Relaxed structures: CuIn2PSe2

In CuIn2PSe2, every In atom was replaced by Al, Ga or Tl. Each began in the structure of CuIn2PSe2, and the atoms and the lattice relaxed within its symmetry.

CuIn2PSe2 (I-4m2), relaxed in vdW-DF3-opt1 (Quantum ESPRESSO):
{"group": "I-4m2", "cell": {"a": 4.138, "c": 17.352}, "sites": [["Cu", "2a", 0, 0, 0], ["In", "4e", 0, 0, 0.3354], ["P", "2c", 0, 0.5, 0.25], ["Se", "4f", 0, 0.5, 0.5712]]}

CuIn2PSe2 (I-4m2), relaxed in r2SCAN+D3(BJ)-ATM (our DFT code):
{"group": "I-4m2", "cell": {"a": 4.132, "c": 17.352}, "sites": [["Cu", "2a", 0, 0, 0], ["In", "4e", 0, 0, 0.3351], ["P", "2c", 0, 0.5, 0.25], ["Se", "4f", 0, 0.5, 0.5724]]}

CuIn2PSe2 (I-4m2), relaxed in HSE06 (our DFT code):
{"group": "I-4m2", "cell": {"a": 4.154, "c": 17.494}, "sites": [["Cu", "2a", 0, 0, 0], ["In", "4e", 0, 0, 0.3344], ["P", "2c", 0, 0.5, 0.25], ["Se", "4f", 0, 0.5, 0.5748]]}

CuIn2PSe2 (I-4m2), relaxed in vdW-DF2 (SIESTA):
{"group": "I-4m2", "cell": {"a": 4.357, "c": 18.271}, "sites": [["Cu", "2a", 0, 0, 0], ["In", "4e", 0, 0, 0.3339], ["P", "2c", 0, 0.5, 0.25], ["Se", "4f", 0, 0.5, 0.5744]]}

CuAl2PSe2 (I-4m2), relaxed in vdW-DF2 (SIESTA):
{"group": "I-4m2", "cell": {"a": 4.033, "c": 17.605}, "sites": [["Al", "4e", 0, 0, 0.3282], ["Cu", "2a", 0, 0, 0], ["P", "2c", 0, 0.5, 0.25], ["Se", "4f", 0, 0.5, 0.5879]]}

CuGa2PSe2 (I-4m2), relaxed in vdW-DF2 (SIESTA):
{"group": "I-4m2", "cell": {"a": 4.093, "c": 17.702}, "sites": [["Cu", "2a", 0, 0, 0], ["Ga", "4e", 0, 0, 0.3285], ["P", "2c", 0, 0.5, 0.25], ["Se", "4f", 0, 0.5, 0.5844]]}

CuTl2PSe2 (I-4m2), relaxed in PBEsol (our DFT code):
{"group": "I-4m2", "cell": {"a": 4.202, "c": 17.543}, "sites": [["Cu", "2a", 0, 0, 0], ["P", "2c", 0, 0.5, 0.25], ["Se", "4f", 0, 0.5, 0.5664], ["Tl", "4e", 0, 0, 0.3366]]}

CuTl2PSe2 (I-4m2), relaxed in vdW-DF3-opt1 (Quantum ESPRESSO):
{"group": "I-4m2", "cell": {"a": 4.224, "c": 17.615}, "sites": [["Cu", "2a", 0, 0, 0], ["P", "2c", 0, 0.5, 0.25], ["Se", "4f", 0, 0.5, 0.5661], ["Tl", "4e", 0, 0, 0.3368]]}

CuTl2PSe2 (I-4m2), relaxed in r2SCAN+D3(BJ)-ATM (our DFT code):
{"group": "I-4m2", "cell": {"a": 4.217, "c": 17.58}, "sites": [["Cu", "2a", 0, 0, 0], ["P", "2c", 0, 0.5, 0.25], ["Se", "4f", 0, 0.5, 0.5673], ["Tl", "4e", 0, 0, 0.3363]]}

CuTl2PSe2 (I-4m2), relaxed in HSE06 (our DFT code):
{"group": "I-4m2", "cell": {"a": 4.232, "c": 17.637}, "sites": [["Cu", "2a", 0, 0, 0], ["P", "2c", 0, 0.5, 0.25], ["Se", "4f", 0, 0.5, 0.5707], ["Tl", "4e", 0, 0, 0.3354]]}

CuTl2PSe2 (I-4m2), relaxed in vdW-DF2 (SIESTA):
{"group": "I-4m2", "cell": {"a": 4.491, "c": 18.634}, "sites": [["Cu", "2a", 0, 0, 0], ["P", "2c", 0, 0.5, 0.25], ["Se", "4f", 0, 0.5, 0.5675], ["Tl", "4e", 0, 0, 0.3363]]}

CuGa2PSe2 (I-4m2), held on the lattice of CuIn2PSe2, relaxed in HSE06 (our DFT code):
{"group": "I-4m2", "cell": {"a": 4.156, "c": 17.481}, "sites": [["Cu", "2a", 0, 0, 0], ["Ga", "4e", 0, 0, 0.3281], ["P", "2c", 0, 0.5, 0.25], ["Se", "4f", 0, 0.5, 0.5873]]}

CuGa2PSe2 (I-4m2), held on the lattice of CuIn2PSe2, relaxed in vdW-DF2 (SIESTA):
{"group": "I-4m2", "cell": {"a": 4.36, "c": 18.248}, "sites": [["Cu", "2a", 0, 0, 0], ["Ga", "4e", 0, 0, 0.3285], ["P", "2c", 0, 0.5, 0.25], ["Se", "4f", 0, 0.5, 0.5845]]}
